Relaxed structures from a DFT study of Au on Si's site in SiO2 (P3221)

They can include metastable forms, forms that only their symmetry keeps from distorting, and reference structures, such as a clean host or a free molecule. Many lattices were held, and may come from another functional. Learned potentials proposed many of the starting structures, and made any amorphous part.

A supercell with the defect (1 Au, 96 O and 47 Si atoms, charge -1), relaxed in r2SCAN:
144
Lattice="-12.2981 4.2602 0 -2.4596 -12.7805 0 7.3788 4.2602 10.8321" pbc="T T T"
Si -6.093 -2.012 0.006
Si -1.088 -1.915 0.027
Si -6.036 -10.495 0.072
Si -8.588 -6.364 0.079
Au -13.523 -6.392 0.151
O -2.198 -6.117 0.485
O -9.596 -1.831 0.615
O -7.02 2.601 0.606
O -7.113 -6.08 0.676
O -4.632 -1.788 0.651
O -11.962 2.633 0.721
O -4.63 -10.227 0.783
O -12.151 -7.429 1.063
O -4.636 -6.815 1.109
O -12.073 -2.612 1.068
O -9.472 1.9 1.067
O -7.116 -2.492 1.161
O -2.127 -2.411 1.154
O -4.624 1.699 1.16
O -9.507 -6.937 1.268
Si -1.225 -6.531 1.708
Si -6.063 -6.563 1.811
Si -8.589 -2.291 1.791
Si -3.587 -2.24 1.799
Si -6.079 2.008 1.784
Si -10.88 2.11 1.804
O -2.092 -10.425 1.879
Si -3.677 -10.553 2.048
Si -10.959 -6.912 1.991
O -9.111 -3.67 2.436
O -4.064 -3.647 2.423
O -6.705 0.64 2.367
O -11.356 0.674 2.384
O -6.558 -7.928 2.51
O -1.824 -7.772 2.522
O -1.691 0.752 2.539
O -11.066 -5.438 2.693
O -1.067 -5.272 2.712
O -5.937 -5.417 2.948
O -8.527 -1.15 2.937
O -3.513 -1.125 2.967
O 1.564 -1.098 3.014
O -5.943 3.063 2.999
O -3.909 -9.446 3.224
O -8.52 4.753 3.168
Si -0.087 -4.232 3.449
Si -10.148 -4.362 3.472
Si -5.036 -4.235 3.572
Si -7.588 0.004 3.562
Si -2.591 0.016 3.647
Si -7.482 -8.575 3.668
Si -2.721 -8.439 3.69
Si -9.86 4.202 3.887
O -11.135 -3.251 4.117
O -6.005 -3.07 4.126
O -0.984 -3.06 4.093
O -8.52 1.133 4.246
O -8.403 -7.438 4.326
O -3.532 -7.243 4.399
O -3.585 1.062 4.366
O 1.458 1.13 4.354
O 0.742 -4.969 4.625
O -9.249 -5.006 4.657
O -6.603 -0.591 4.7
O -1.735 -9.142 4.768
O -4.125 -4.755 4.799
O -1.581 -0.601 4.75
O -4.122 3.579 4.853
O -9.258 3.485 5.198
Si 1.225 -6.369 5.262
Si -6.059 -1.979 5.323
Si -1.054 -2.013 5.32
Si -8.587 -6.267 5.411
Si 1.315 2.305 5.445
Si -3.624 -6.107 5.521
Si -3.613 2.199 5.51
Si -8.579 2.079 5.559
O -9.556 -1.98 5.781
O -4.594 -1.754 5.959
O 0.391 -1.85 6.013
O -7.159 -5.896 6.075
O -7.095 2.29 6.138
O -2.149 2.403 6.145
O 2.761 2.615 6.103
O -2.166 -5.893 6.177
O -2.093 -2.555 6.413
O 0.283 -6.761 6.517
O -7.08 -2.503 6.456
O -4.673 -6.596 6.643
O 0.347 1.782 6.634
O -7.102 6.023 6.605
O 2.757 -2.814 6.689
O -4.601 1.725 6.696
Si -8.565 -2.252 7.031
Si -3.547 -2.318 7.063
Si -1.141 -6.539 7.242
Si 1.312 -2.358 7.246
Si -6.145 -6.364 7.254
Si -6.066 1.941 7.335
Si -1.109 1.955 7.293
Si 3.753 2.068 7.258
O -3.991 -3.787 7.564
O -1.675 -7.962 7.794
O -9.022 -3.58 7.828
O 0.674 -3.673 7.91
O 3.208 0.702 7.912
O -4.16 5.006 7.889
O 3.668 -5.221 7.979
O -1.529 0.559 7.977
O -6.513 0.599 8.098
O -3.4 -1.22 8.235
O 1.401 -1.161 8.331
O -6.041 3.205 8.347
O -6.071 -5.214 8.388
O -1.085 3.096 8.437
O 3.877 3.189 8.417
O -1.017 -5.551 8.513
Si -4.934 -4.13 8.848
Si 2.378 -8.445 9.023
Si 4.547 -4.281 8.961
Si -2.576 -0.097 9.021
Si 2.265 0.012 9.022
Si -0.117 4.246 9.014
Si -5.068 4.298 9.022
Si -0.176 -4.316 9.112
O -5.508 -2.685 9.216
O 3.63 -3.023 9.464
O -3.558 1.048 9.608
O 1.471 -7.294 9.689
O -1.156 -3.193 9.718
O 1.291 1.123 9.675
O -5.94 5.439 9.747
O -1.011 5.41 9.654
O -4.002 -4.859 9.949
O -4.136 3.568 10.121
O 3.173 -0.584 10.219
O 0.834 3.647 10.177
O 5.796 3.712 10.164
O 4.945 -5.04 10.284
O 0.798 -4.84 10.291
O -1.793 -0.733 10.288
Si 3.687 -2.028 10.736
Si -1.077 6.611 10.731
Si -3.658 2.17 10.769

A supercell with the defect (1 Au, 96 O and 47 Si atoms, charge -3), relaxed in r2SCAN:
144
Lattice="-12.2981 4.2602 0 -2.4596 -12.7805 0 7.3788 4.2602 10.8321" pbc="T T T"
Si -3.611 -6.265 0.001
Si -5.952 -1.98 0.043
Si -8.527 2.221 0.045
O -4.691 -10.161 0.584
O -12.029 -6.084 0.625
O -7.099 -6.065 0.644
O -2.155 -6.081 0.645
O -4.488 -1.831 0.646
O -9.531 -1.71 0.613
O -7.046 2.507 0.64
O -11.631 3.167 0.879
O -2.207 -10.997 1.116
O -9.554 -6.796 1.112
O -4.607 1.734 1.104
O -4.634 -6.749 1.168
O -11.964 -2.503 1.177
O -7.043 -2.394 1.179
O -9.454 1.707 1.251
O -2.033 -2.776 1.638
Si -3.698 -10.815 1.688
Si -6.098 -6.564 1.817
Si -11.004 -6.547 1.778
Si -1.135 -6.532 1.806
Si -8.523 -2.198 1.774
Si -6.043 1.966 1.782
Si -3.498 -2.364 1.874
Si -10.932 2.149 1.851
O 0.711 -3.522 2.348
O -1.626 -7.942 2.433
O -9.034 -3.605 2.388
O -6.58 0.587 2.427
O -1.752 0.631 2.399
O -6.591 -7.964 2.459
O -11.473 -7.921 2.47
O -4.406 -3.621 2.466
O -3.567 -9.685 2.879
O -10.9 -5.387 2.902
O -6.117 -5.485 3.019
O -1.08 -5.424 2.972
O -3.674 -1.153 3.015
O -8.498 -1.107 2.974
O -5.978 3.056 2.98
O 1.633 -1.313 3.271
Si -2.62 -8.573 3.542
Si -0.18 -4.185 3.5
Si -2.65 -0.044 3.543
Si -7.529 -8.567 3.635
Si -5.204 -4.3 3.648
Si -9.955 -4.248 3.552
Si -7.514 0.005 3.612
Si -9.842 4.238 3.716
O -8.482 -7.421 4.25
O -3.534 -7.394 4.164
O -10.886 -3.121 4.223
O -3.516 1.151 4.222
O 1.513 1.133 4.328
O -8.378 1.183 4.29
O -6.162 -3.233 4.395
O -1.083 -3.177 4.368
O 0.859 -4.834 4.595
O -1.722 -9.186 4.744
O -8.996 -4.891 4.676
O -1.659 -0.616 4.705
O -4.225 -4.936 4.777
O -6.587 -0.662 4.754
O -4.164 3.603 4.829
O -8.804 3.751 4.862
Si 1.31 -6.191 5.318
Si -8.55 -6.268 5.394
Si -3.665 -6.325 5.37
Si -1.144 -1.966 5.411
Si -3.597 2.208 5.424
Si -6.129 -2.033 5.472
Si -8.424 2.301 5.459
Si 1.34 2.276 5.454
O -7.094 -6.07 6.046
O -9.551 -1.684 6.015
O -2.236 -6.04 6.056
O -4.656 -1.819 6.096
O 0.306 -1.7 6.077
O -6.97 2.462 6.119
O -2.154 2.501 6.091
O 2.73 2.634 6.17
O -4.664 -6.939 6.477
O 0.257 -6.658 6.452
O -7.15 6.098 6.519
O -2.148 -2.399 6.604
O 2.792 -2.425 6.571
O -4.564 1.577 6.554
O 0.306 1.725 6.569
O -7.132 -2.432 6.666
Si -6.087 -6.626 7.193
Si -1.163 -6.478 7.181
Si -8.634 -2.249 7.233
Si 1.327 -2.213 7.215
Si -1.131 2 7.237
Si -3.61 -2.242 7.254
Si -5.988 1.87 7.263
Si 3.773 2.092 7.319
O 3.092 -7.892 7.78
O -6.64 0.487 7.799
O 3.181 0.677 7.844
O -4.163 4.794 7.842
O -1.633 -7.862 7.864
O -4.027 -3.637 7.927
O 0.82 -3.612 7.851
O -1.662 0.623 7.889
O -5.857 -5.429 8.242
O -1.1 -5.325 8.314
O 3.707 -5.401 8.417
O -3.57 -1.099 8.402
O 1.377 -1.117 8.397
O -0.993 3.111 8.398
O -5.82 2.869 8.473
O 3.82 3.172 8.5
Si -5.026 -4.31 9.02
Si -0.171 -4.198 8.995
Si -7.57 -0.044 9.012
Si -2.625 0.037 9.047
Si 2.322 0.032 9.041
Si -5.201 4.304 9.046
Si -0.061 4.261 9.048
Si 2.235 -8.361 9.13
O -6.519 5.191 9.191
O 1.157 -7.106 9.396
O -5.982 -3.154 9.607
O -1.12 -3.013 9.561
O 3.839 -3.126 9.665
O 1.366 1.134 9.723
O -3.544 1.189 9.671
O -1.032 5.361 9.711
O -6.599 -0.67 10.137
O -4.105 -4.927 10.192
O -1.7 -0.572 10.232
O 3.24 -0.64 10.181
O -4.201 3.681 10.213
O 0.916 3.659 10.181
O 0.661 -4.754 10.26
O 5.489 4.269 10.45
Au -5.476 6.442 10.412
Si 1.251 -6.206 10.736
Si -6.107 -2.066 10.789
Si -1.172 -1.984 10.805
Si -3.636 2.33 10.824
